Relaxed surfaces of Ta12MoO33 (C2)

Miller indices refer to the conventional cell with roughly a = 22.6 Å, b = 3.9 Å, c = 18.0 Å, beta = 123.4°. A slab's termination, or an adsorbate's site, needn't be the most stable one. Unless it was free, the lattice is the bulk crystal's, which may come from another functional.

A (10-1) slab (2 Mo, 66 O and 24 Ta atoms), relaxed in r2SCAN:
92
Lattice="3.821 0 0 0 19.4642 0 0 0 35.1031" pbc="T T F"
O 1.914 6.806 7.169
Ta 0.003 6.55 7.772
O 0.001 4.826 8.188
O 1.91 2.95 8.624
Ta 3.819 2.885 9.132
O 3.82 1.037 9.329
O 0.003 7.456 9.314
O 1.909 18.749 10.044
Ta 0 18.849 10.44
O 0 16.917 10.626
O 3.819 3.491 10.823
O 1.913 8.215 11.123
O 1.926 15.064 11.313
Ta 0.002 7.819 11.376
Ta 0.044 15.335 11.672
O 0 6.122 11.859
O 3.819 13.31 11.987
O 1.915 11.245 12.16
O 3.819 19.443 12.155
O 1.908 4.393 12.63
Ta 3.818 4.201 12.722
O 0.002 8.677 13.114
Mo 2.884 12.251 13.113
O 3.818 2.463 13.402
O 0.025 15.873 13.401
Ta 3.816 0.659 14.031
O 1.907 0.539 14.119
O 3.801 11.177 14.214
O 1.913 13.321 14.192
O 3.818 5.012 14.534
O 3.815 18.213 14.715
Ta 0.008 9.193 14.913
O 1.907 9.512 15.33
Ta 0 16.52 15.316
O 1.914 15.976 15.416
O 3.809 7.496 15.649
O 3.818 1.303 15.943
O 0 14.324 15.922
Ta 1.9 13.872 16.201
Ta 3.815 5.587 16.269
O 1.903 5.812 16.75
O 1.907 12.115 16.691
O 3.818 10.115 16.926
O 3.814 3.824 17.059
O 0.011 17.05 17.173
Ta 1.908 10.233 17.487
Ta 3.819 2.001 17.616
O 1.921 14.647 17.93
O 1.904 8.41 18.044
O 1.908 2.118 18.177
O 3.817 0.119 18.412
O 3.814 6.421 18.353
Ta 1.904 6.647 18.834
Ta 3.81 17.825 18.902
O 1.908 10.931 19.16
O 1.91 17.374 19.181
O 1.899 4.737 19.454
O 0.004 15.722 19.687
O 3.817 2.721 19.773
Ta 1.911 15.178 19.787
Ta 1.919 3.041 20.19
O 1.904 13.485 20.388
O 1.908 7.221 20.57
O 1.891 1.057 20.889
O 0.003 18.377 20.912
O 3.817 11.694 20.984
Ta 1.905 11.575 21.072
O 1.907 9.771 21.701
O 1.936 15.825 21.703
O 1.912 3.556 21.989
Mo 0.974 19.446 21.99
Ta 1.908 8.033 22.381
O 3.819 7.84 22.473
O 0.005 0.989 22.943
O 1.909 12.254 22.948
O 1.909 18.388 23.116
O 1.911 6.111 23.244
Ta 1.955 16.363 23.431
Ta 1.912 4.415 23.727
O 0.016 16.634 23.791
O 0.002 4.018 23.98
O 1.908 8.743 24.28
O 1.911 14.781 24.477
Ta 1.911 12.849 24.663
O 3.82 12.949 25.06
O 1.913 4.777 25.789
O 1.909 11.197 25.774
Ta 1.909 9.348 25.971
O 3.82 9.283 26.479
O 1.912 7.408 26.916
Ta 1.913 5.684 27.331
O 0.004 5.428 27.934

A (110) slab (3 Mo, 99 O and 36 Ta atoms), relaxed in r2SCAN with the first 49 atoms held:
138
Lattice="11.3526 0 0 -1.6878 14.9467 0 0 0 26.0643" pbc="T T F"
O 8.495 14.117 11.127
O 7.206 11.563 11.193
O 4.582 6.175 11.335
O 2.419 0.826 11.548
Ta 9.332 12.156 11.503
O -0.4 13.032 11.665
O 8.579 7.907 11.833
O 9.902 10.44 11.78
Ta 1.481 13.621 11.919
O 6.121 2.253 12.028
Ta -0.648 8.615 12.119
O 3.247 14.475 12.128
O 2.098 11.965 12.212
O 1.012 9.349 12.321
Ta 6.686 0.102 12.353
O -0.096 6.803 12.416
O 9.961 4.236 12.482
O 8.612 1.004 12.598
Ta 2.866 10.052 12.56
Ta 0.707 5.095 12.746
O 5.793 13.429 12.687
O 4.693 10.893 12.784
O 3.546 8.305 12.87
O 2.399 5.717 12.964
Ta 6.384 11.516 13.008
O 0.169 0.659 13.136
O 1.3 3.18 13.054
Ta 4.227 6.558 13.182
O 7.187 9.808 13.334
O 8.481 12.376 13.274
Ta 2.101 1.558 13.354
O 6.08 7.262 13.423
O 4.995 4.644 13.523
O 3.847 2.133 13.602
Ta 7.74 7.996 13.628
O 0.974 14.356 13.7
Mo 9.907 0.935 13.8
Ta 5.614 2.987 13.81
O 9.865 8.703 13.915
O 8.541 6.171 13.97
O 7.494 3.578 14.071
O 6.364 0.835 14.175
Ta 9.108 4.458 14.269
O 2.51 10.435 14.407
O 9.949 2.493 14.618
O -0.115 5.049 14.56
O 6.563 11.978 14.937
O 7.852 14.533 14.871
O 3.939 6.591 15.079
O 8.114 11.476 7.478
O 0.149 12.664 7.484
O 4.999 5.722 7.555
O -0.749 9.832 7.573
Ta 9.988 11.527 7.822
O 3.044 0.251 7.904
O 3.833 14.024 7.993
O 2.674 11.547 8.086
O 0.531 6.307 8.171
O 9.334 7.578 8.186
Ta 1.981 13.3 8.159
O 6.742 1.668 8.362
Ta -0.144 8.06 8.406
O 1.605 8.953 8.366
O 9.191 0.43 8.677
O 5.299 10.51 8.716
Ta 5.474 14.751 8.657
O 10.649 3.926 8.835
Ta 3.329 9.715 8.827
O 4.116 8.033 8.897
O 6.362 13.047 8.913
O 1.905 2.812 8.975
Ta 1.18 4.655 9.058
Ta 6.944 11.171 9.133
Ta 4.751 6.164 9.219
O 0.728 0.253 9.315
O 2.848 5.401 9.265
Ta 2.676 1.188 9.5
O 6.649 6.95 9.541
O 7.851 9.51 9.515
O 9.555 11.911 9.548
O 5.561 4.237 9.702
Ta 8.291 7.606 9.82
O 4.405 1.717 9.857
O 1.655 13.668 9.925
Mo 10.454 0.479 9.962
Ta 6.204 2.615 10.009
O 9.112 5.814 10.248
O -0.584 8.305 10.164
O 8.071 3.18 10.277
O 6.915 0.227 10.42
Ta 9.685 4.08 10.463
O 3.096 10.094 10.549
O 10.477 2.027 10.771
O 0.56 4.719 10.813
O 1.791 1.406 15.285
Ta 8.758 12.567 15.327
O 9.324 10.82 15.474
O -0.982 13.472 15.463
O 7.683 8.239 15.578
O 5.406 2.883 15.758
Ta 0.905 14.038 15.758
Ta 10.187 9.044 15.937
O 2.753 14.858 15.857
O -0.652 7.187 16.066
O 1.526 12.397 16.102
O 8.911 4.629 16.215
Ta 6.148 0.468 16.267
O 0.454 9.754 16.262
O 4.258 11.246 16.466
Ta 0.207 5.529 16.596
Ta 2.341 10.518 16.58
O 0.819 3.638 16.692
Ta 5.941 11.935 16.711
O 8.203 1.333 16.754
Ta 3.746 6.939 16.843
O 3.02 8.646 16.795
O 5.213 13.784 16.811
O 7.821 12.688 16.956
Ta 1.582 1.921 17.093
O 1.839 6.221 17.059
O 2.107 0.018 17.344
O 5.5 7.601 17.355
Ta 7.27 8.442 17.359
Ta 5.039 3.351 17.513
O 4.275 5.065 17.472
O 9.14 8.997 17.544
O 6.589 10.231 17.511
O 5.706 1.428 17.805
O 11.13 1.419 17.776
O 3.195 2.59 17.817
Ta 8.518 4.947 17.977
Mo 9.317 1.56 18.124
O 6.726 4.09 18.077
O 10.449 5.384 18.133
O 7.887 6.697 18.219
O 2.18 10.873 18.267
O 9.061 3.211 18.857
O 8.93 0.432 19.3

A (20-1) slab (1 Mo, 33 O and 12 Ta atoms), relaxed in r2SCAN with the first 19 atoms held:
46
Lattice="3.821 0 0 1.9105 14.9199 0 0 0 27.7065" pbc="T T F"
O 3.815 1.871 11.51
Ta 1.904 2.419 11.648
O 1.914 10.443 11.836
O 1.908 4.149 12.116
O 3.822 5.973 12.694
Ta 1.911 6.152 12.712
O 1.906 14.196 12.96
O 1.91 7.98 13.235
O 1.906 1.764 13.509
Ta 1.911 9.807 13.757
O 3.822 9.986 13.775
O 1.908 11.811 14.353
O 1.914 5.517 14.633
Ta 1.904 13.54 14.821
O 3.815 14.089 14.959
Ta 1.893 1.386 15.326
O 3.813 0.861 15.376
O 1.913 9.312 15.692
O 1.911 3.1 15.978
O 3.819 3.327 7.428
Ta 1.909 3.65 7.98
O 1.909 5.423 8.175
O 3.82 7.328 8.552
Ta 1.909 7.359 9.059
O 1.91 9.252 9.217
O 1.908 2.87 9.609
O 3.821 11.193 9.719
Ta 1.912 10.962 10.134
O 1.908 13.037 10.321
O 1.911 6.747 10.731
O 1.905 0.232 10.91
Ta 1.905 14.62 11.239
Ta 1.912 5.108 16.424
O 1.925 13.024 16.656
O 3.819 4.88 16.787
O 1.905 0.674 17.228
O 1.9 6.814 17.237
Ta 1.904 8.791 17.454
O 3.807 8.63 17.852
O 1.884 10.511 18.321
Ta 1.95 12.463 18.431
O 3.721 2.348 18.59
Mo 2.822 0.928 18.827
O 3.812 12.354 18.829
O 1.863 14.238 19.168
O 1.826 1.199 20.163

A (40-3) slab (3 Mo, 99 O and 36 Ta atoms), relaxed in r2SCAN with the first 99 atoms held:
138
Lattice="3.821 0 0 1.9105 32.8281 0 0 0 34.0709" pbc="T T F"
O 3.819 18.14 11.723
Ta 3.822 16.053 11.843
O 1.911 16.227 11.799
O 3.821 14.157 11.971
O 1.911 12.086 12.144
Ta 3.822 12.26 12.1
O 3.819 10.173 12.22
O 1.904 7.825 12.423
Ta 3.815 8.388 12.366
O 3.828 1.78 12.514
O 3.813 6.092 12.605
O 1.911 3.781 12.798
Ta 1.893 5.615 12.831
O 1.914 30.664 12.829
Ta 1.917 1.772 13.078
O 1.919 26.7 13.142
O 3.826 32.685 13.078
O 1.908 22.744 13.253
O 3.826 28.766 13.403
Ta 3.825 30.787 13.351
O 3.819 20.232 13.541
Ta 3.837 26.949 13.619
O 3.824 24.785 13.695
O 3.823 16.244 13.831
O 3.825 12.315 14.123
O 3.816 8.403 14.339
Mo 2.859 23.554 14.503
O 1.906 5.877 14.668
O 1.914 1.964 14.884
O 3.823 30.863 15.176
O 3.824 22.322 15.312
Ta 3.837 20.158 15.388
O 3.819 26.876 15.466
O 3.826 18.342 15.604
Ta 3.825 16.32 15.656
O 1.908 24.363 15.754
Ta 3.828 12.507 15.929
O 3.826 14.423 15.928
O 1.919 20.408 15.865
Ta 3.804 8.664 16.176
O 3.821 10.498 16.209
O 1.914 16.444 16.178
O 1.902 8.187 16.402
O 1.917 12.5 16.493
Ta 1.904 5.891 16.641
O 3.815 6.454 16.584
O 1.908 4.106 16.787
Ta 1.911 2.019 16.907
O 3.822 2.193 16.863
O 1.91 0.122 17.035
O 1.911 30.88 17.208
Ta 3.822 31.054 17.164
O 3.819 28.967 17.284
Ta 3.815 27.182 17.43
O 1.904 26.619 17.487
O 3.828 20.573 17.578
O 3.813 24.886 17.669
O 3.825 16.629 17.893
O 1.911 22.575 17.862
Ta 1.893 24.409 17.895
O 1.915 18.651 18.142
Ta 1.917 20.566 18.142
O 3.829 12.665 18.206
O 3.818 8.71 18.317
Ta 1.914 16.753 18.415
O 1.915 14.731 18.467
O 1.908 6.197 18.605
Ta 1.927 12.915 18.683
O 1.913 10.751 18.759
O 1.913 2.21 18.895
O 3.825 31.109 19.187
O 3.816 27.197 19.403
Mo 0.949 9.519 19.567
O 1.906 24.67 19.732
O 1.914 20.758 19.948
O 1.913 16.829 20.24
O 1.913 8.288 20.376
Ta 1.927 6.124 20.452
O 1.908 12.841 20.53
Ta 1.914 2.286 20.72
O 1.915 4.307 20.668
O 3.818 10.329 20.818
O 3.829 6.374 20.929
O 1.915 0.388 20.992
Ta 3.828 31.301 20.993
O 3.825 2.41 21.242
Ta 3.804 27.458 21.24
O 3.821 29.292 21.273
O 1.902 26.981 21.466
O 3.815 25.248 21.648
O 1.917 31.294 21.557
Ta 1.904 24.685 21.705
O 3.822 20.987 21.927
O 1.908 22.9 21.851
Ta 1.911 20.813 21.971
O 1.91 18.916 22.099
Ta 1.911 17.02 22.228
O 1.908 14.933 22.348
O 3.822 16.846 22.272
O 1.908 20.045 7.273
O 1.91 15.89 7.542
O 3.819 17.827 7.582
O 1.909 11.891 7.827
O 3.82 13.895 7.757
Ta 3.818 19.621 7.768
Ta 3.821 15.803 8.021
O 3.819 9.987 8.099
O 1.907 7.763 8.153
Ta 3.821 12.06 8.279
Ta 3.818 8.242 8.535
O 3.818 19.957 9.499
O 3.821 15.94 9.796
O 3.822 12.107 10.071
O 3.817 8.033 10.347
O 1.907 20.312 11.428
Ta 3.818 19.917 11.678
Ta 1.908 13.173 22.455
O 3.817 12.741 22.589
O 3.814 27.48 23.359
O 1.923 24.828 23.674
O 1.904 21.011 23.944
O 1.801 29.524 24.061
O 1.907 17.134 24.23
O 1.905 13.055 24.526
Mo 4.741 28.233 24.737
Ta 1.94 24.918 25.489
O 1.855 26.831 25.637
Ta 1.897 21.145 25.756
O 3.814 24.92 25.938
O 3.712 28.915 25.909
Ta 1.903 17.35 26.027
O 1.887 23.016 26.066
O 3.804 21.072 26.197
Ta 1.903 13.441 26.282
O 1.896 19.174 26.282
O 1.902 15.205 26.419
O 3.811 17.144 26.501
O 3.814 13.011 26.768
